Relaxed point defects in ZnSiN2 (Pna21)

Each is one defect in a periodic cell, named by the atoms that it adds and removes. Nearby atoms may have rearranged, and its site needn't be the most stable one. Unless it was free, the lattice is the bulk crystal's, which may come from another functional.

One interstitial Cl atom (ClN32Si16Zn16, charge -1), loosely relaxed in r2SCAN:
65
Lattice="-5.2347 -6.2537 5.0218 5.2347 -6.2537 5.0218 -5.2347 6.2537 5.0218" pbc="T T T"
N -1.987 2.186 2.098
Zn -0.485 -0.739 2.541
N -0.325 -3.566 4.278
N -2.891 0.685 4.357
N -3.13 -2.137 4.576
N -0.582 -0.864 4.584
N -3.544 4.09 4.572
Zn -4.817 -5.513 4.998
Zn -2.165 -3.951 5.04
Si -4.787 -2.327 5.041
Zn -2.158 2.494 4.978
Si 0.347 -2.214 5.07
Si -2.234 -0.726 5.093
Zn -4.82 0.836 5.07
Si -5.092 3.917 5.109
Zn 1.006 -4.613 5.335
N -2.333 -6.937 6.753
N 2.827 -6.818 6.817
N -4.904 -2.546 6.76
N 0.248 -2.451 6.807
N -2.352 -0.584 6.82
N -5.053 3.773 6.833
N -4.645 -5.366 6.991
N -2.057 2.223 7.044
N -2.062 -4.096 7.064
N -4.692 0.981 7.122
N -7.334 2.175 7.115
N 0.626 -5.137 7.274
Zn -3.117 -8.604 7.544
Zn -0.409 -6.989 7.485
Si -2.988 -5.52 7.519
Zn 2.149 -8.578 7.551
Si -5.521 -3.969 7.575
Si -0.436 -3.836 7.638
Zn -3.052 -2.343 7.567
Zn -5.702 -0.857 7.561
Zn -0.48 -0.751 7.628
Si -3 0.846 7.565
Si -5.661 2.365 7.6
Si 2.268 -5.413 7.663
N -2.846 -5.689 9.247
N -5.188 -4.025 9.246
N -0.206 -9.967 9.258
N -6.455 -2.006 9.296
N -8.154 0.56 9.291
N -2.758 0.773 9.285
N -0.487 -3.738 9.368
N -3.184 -8.415 9.611
N -0.517 -7.204 9.585
N -3.271 -2.104 9.577
N -0.713 -0.925 9.63
Cl -5.381 -0.042 9.92
Si -4.941 -2.503 9.998
Si -7.638 -0.95 10.028
Zn -1.973 -10.044 10.112
Si -2.189 -7.038 10.058
Zn -4.683 -5.593 10.142
Zn -2.343 -3.899 10.078
Si -2.351 -0.704 10.093
N -2.33 -6.865 11.785
N -4.948 -2.521 11.759
N -4.684 -5.32 12.137
Si -3.01 -5.492 12.597
Si -5.619 -3.894 12.552
Zn -3.039 -8.597 12.661

One interstitial Cl atom (ClN32Si16Zn16, charge +1), loosely relaxed in r2SCAN:
65
Lattice="-5.2347 -6.2537 5.0218 5.2347 -6.2537 5.0218 -5.2347 6.2537 5.0218" pbc="T T T"
N -1.996 2.233 2.066
Zn -0.443 -0.736 2.54
N -0.354 -3.669 4.2
N -2.826 0.65 4.357
N -3.176 -2.159 4.55
N -0.557 -0.942 4.56
Zn -4.808 0.795 4.93
Zn -4.796 -5.459 5.047
Zn -2.185 -3.905 5.046
Zn 3.057 -3.905 5.049
Si -4.828 -2.361 5.042
Si 0.36 -2.336 5.04
Zn -2.156 2.405 5.046
Si -2.212 -0.791 5.059
Si -4.903 3.966 5.062
Cl 0.146 -6.024 6.271
N -2.471 -6.937 6.757
N 2.883 -6.802 6.799
N -4.896 -2.512 6.769
N 0.254 -2.457 6.78
N -2.329 -0.637 6.779
N -4.997 3.799 6.775
N -4.666 -5.288 7.064
N -2.044 -4.097 7.086
N -4.687 0.988 7.064
N -7.348 2.189 7.059
N -2.049 2.195 7.053
Zn -5.72 -0.838 7.431
Zn 2.144 -8.555 7.541
N 0.699 -5.05 7.491
Si -2.956 0.793 7.483
Si -5.693 2.418 7.488
Zn -3.17 -8.664 7.571
Si -3.012 -5.491 7.552
Si -5.569 -3.893 7.554
Zn -3.049 -2.339 7.572
Zn -0.457 -0.758 7.578
Zn -0.813 -7.52 7.704
Si 2.391 -5.399 7.673
Si -0.448 -3.751 7.658
N -2.849 0.652 9.219
Zn -4.821 0.78 9.238
N -0.287 -9.996 9.28
N -2.911 -5.651 9.281
N -5.496 -3.787 9.283
N -8.144 0.62 9.289
N -0.39 -3.662 9.371
N -5.901 -1.076 9.492
N -3.196 -8.446 9.603
N -0.586 -7.226 9.617
N -8.484 -2.196 9.563
N -3.21 -2.128 9.602
N -0.589 -0.899 9.605
Si -4.872 -2.384 10.045
Si -7.546 -0.819 10.035
Si -2.272 -7.038 10.081
Zn -4.8 -5.495 10.066
Zn -2.263 -3.896 10.068
Si -2.26 -0.735 10.076
N -2.353 -6.866 11.8
N -4.949 -2.601 11.778
N -4.684 -5.349 12.102
Zn -3.081 -8.594 12.563
Si -3.018 -5.471 12.58
Si -5.61 -3.972 12.572

One interstitial Cl atom (ClN32Si16Zn16, charge +3), loosely relaxed in r2SCAN:
65
Lattice="-5.2347 -6.2537 5.0218 5.2347 -6.2537 5.0218 -5.2347 6.2537 5.0218" pbc="T T T"
N -1.992 2.244 2.073
Zn -0.43 -0.744 2.537
N -0.364 -3.683 4.207
N -2.86 0.643 4.346
N -3.183 -2.166 4.545
N -0.566 -0.947 4.563
Zn -4.824 0.784 4.935
Zn -4.798 -5.46 5.046
Zn -2.207 -3.9 5.044
Si -4.832 -2.365 5.045
Si 0.361 -2.333 5.032
Zn -2.161 2.404 5.044
Zn 3.056 -3.9 5.051
Si -2.223 -0.808 5.059
Si -4.882 3.963 5.063
Cl 0.135 -6.007 6.293
N -2.438 -6.929 6.762
N 2.889 -6.81 6.799
N -4.89 -2.515 6.771
N 0.257 -2.463 6.772
N -2.325 -0.636 6.777
N -4.978 3.794 6.776
N -4.664 -5.297 7.064
N -2.05 -4.095 7.083
N -4.689 0.982 7.108
N -7.345 2.194 7.056
N -2.054 2.193 7.056
N 0.73 -4.992 7.404
Zn -5.744 -0.868 7.417
Zn 2.146 -8.561 7.541
Si -2.945 0.788 7.487
Si -5.702 2.43 7.489
Zn -3.16 -8.67 7.571
Si -3.015 -5.483 7.56
Si -5.558 -3.895 7.55
Zn -3.058 -2.33 7.573
Zn -0.451 -0.739 7.572
Zn -0.825 -7.554 7.731
Si 2.441 -5.405 7.663
Si -0.483 -3.714 7.655
N -2.866 0.642 9.231
Zn -4.844 0.752 9.224
N -0.301 -9.999 9.284
N -2.918 -5.646 9.285
N -5.502 -3.771 9.283
N -8.149 0.626 9.289
N -0.374 -3.683 9.365
N -5.88 -1.05 9.505
N -3.198 -8.449 9.602
N -0.585 -7.216 9.627
N -8.465 -2.194 9.567
N -3.202 -2.133 9.599
N -0.583 -0.918 9.597
Si -7.548 -0.805 10.03
Si -2.28 -7.035 10.085
Zn -4.807 -5.491 10.063
Zn -2.269 -3.902 10.073
Si -4.857 -2.386 10.053
Si -2.245 -0.753 10.079
N -2.36 -6.864 11.802
N -4.952 -2.585 11.783
N -4.684 -5.342 12.093
Zn -3.074 -8.582 12.569
Si -3.02 -5.467 12.579
Si -5.608 -3.972 12.571

One interstitial Cl atom (ClN32Si16Zn16, atomic moments summing to 0.8 μB), loosely relaxed in r2SCAN:
65
Lattice="-5.2347 -6.2537 5.0218 5.2347 -6.2537 5.0218 -5.2347 6.2537 5.0218" pbc="T T T"
N -2.017 2.194 2.093
Zn -0.475 -0.754 2.539
N -0.319 -3.573 4.281
N -2.919 0.64 4.344
N -3.14 -2.156 4.578
N -0.587 -0.861 4.581
N -3.41 3.997 4.581
Zn -4.822 -5.503 5.017
Zn -2.166 -3.954 5.038
Si -4.797 -2.332 5.041
Zn -2.187 2.375 5.035
Si 0.34 -2.209 5.066
Si -2.241 -0.751 5.091
Zn -4.826 0.816 5.063
Si -5.015 3.887 5.098
Zn 1.043 -4.596 5.334
N -2.352 -6.935 6.759
N 2.846 -6.833 6.811
N -4.915 -2.547 6.764
N 0.248 -2.453 6.805
N -2.351 -0.598 6.82
N -5.022 3.761 6.823
N -4.658 -5.343 7.028
N -2.062 -4.096 7.065
N -4.688 0.972 7.127
N -7.326 2.175 7.121
N -2.062 2.211 7.068
N 0.626 -5.146 7.257
Zn -0.417 -6.984 7.506
Si -2.994 -5.508 7.523
Zn -5.683 -0.807 7.459
Zn -3.112 -8.609 7.561
Zn 2.154 -8.582 7.559
Si -5.567 -3.955 7.562
Si -0.433 -3.843 7.628
Zn -3.053 -2.35 7.555
Zn -0.476 -0.745 7.614
Si -2.998 0.825 7.577
Si -5.652 2.364 7.601
Si 2.262 -5.432 7.653
N -6.303 -1.75 9.245
N -0.209 -9.973 9.262
N -2.885 -5.659 9.258
N -5.432 -3.965 9.293
N -8.178 0.549 9.289
N -2.75 0.738 9.295
N -0.451 -3.746 9.358
N -3.193 -8.413 9.61
N -0.54 -7.205 9.587
N -3.263 -2.13 9.575
N -0.652 -0.954 9.625
Si -4.913 -2.493 10.026
Si -7.642 -0.923 10.043
Cl -5.397 -0.007 9.979
Zn -1.971 -10.042 10.096
Si -2.216 -7.027 10.054
Zn -4.725 -5.549 10.118
Zn -2.295 -3.903 10.094
Si -2.309 -0.735 10.093
N -2.346 -6.862 11.779
N -4.964 -2.513 11.767
N -4.688 -5.308 12.121
Zn -3.065 -8.59 12.611
Si -3.019 -5.488 12.591
Si -5.622 -3.898 12.56

One interstitial Cl atom (ClN32Si16Zn16, charge +2, atomic moments summing to 0.8 μB), loosely relaxed in r2SCAN:
65
Lattice="-5.2347 -6.2537 5.0218 5.2347 -6.2537 5.0218 -5.2347 6.2537 5.0218" pbc="T T T"
N -1.994 2.239 2.064
Zn -0.433 -0.742 2.538
N -0.356 -3.681 4.205
N -2.851 0.644 4.346
N -3.18 -2.163 4.548
N -0.564 -0.943 4.558
Zn -4.818 0.791 4.942
Zn -4.799 -5.46 5.046
Zn -2.195 -3.904 5.044
Zn 3.056 -3.903 5.045
Si -4.83 -2.363 5.043
Si 0.359 -2.333 5.033
Zn -2.16 2.404 5.046
Si -2.219 -0.802 5.058
Si -4.891 3.963 5.063
Cl 0.144 -6.018 6.292
N -2.454 -6.933 6.762
N 2.886 -6.81 6.796
N -4.895 -2.512 6.77
N 0.257 -2.462 6.774
N -2.327 -0.636 6.777
N -4.989 3.794 6.775
N -4.666 -5.292 7.064
N -2.049 -4.096 7.084
N -4.688 0.982 7.083
N -7.346 2.19 7.057
N -2.05 2.192 7.053
N 0.725 -5.006 7.436
Zn -5.732 -0.852 7.427
Zn 2.146 -8.561 7.543
Si -2.95 0.791 7.486
Si -5.698 2.423 7.49
Zn -3.167 -8.668 7.571
Si -3.015 -5.489 7.558
Si -5.564 -3.892 7.551
Zn -3.057 -2.333 7.571
Zn -0.454 -0.747 7.573
Zn -0.826 -7.543 7.722
Si 2.432 -5.404 7.665
Si -0.474 -3.722 7.657
N -2.862 0.645 9.227
Zn -4.833 0.763 9.228
N -0.294 -9.996 9.281
N -2.915 -5.649 9.285
N -5.505 -3.776 9.282
N -8.146 0.622 9.29
N -0.38 -3.677 9.366
N -5.885 -1.053 9.509
N -3.198 -8.446 9.602
N -0.584 -7.218 9.623
N -8.473 -2.196 9.565
N -3.206 -2.133 9.6
N -0.586 -0.911 9.598
Si -4.863 -2.387 10.05
Si -7.549 -0.811 10.037
Si -2.276 -7.036 10.084
Zn -4.804 -5.492 10.064
Zn -2.267 -3.9 10.072
Si -2.251 -0.747 10.075
N -2.356 -6.865 11.802
N -4.951 -2.59 11.782
N -4.683 -5.345 12.097
Zn -3.075 -8.587 12.566
Si -3.019 -5.468 12.581
Si -5.608 -3.971 12.571
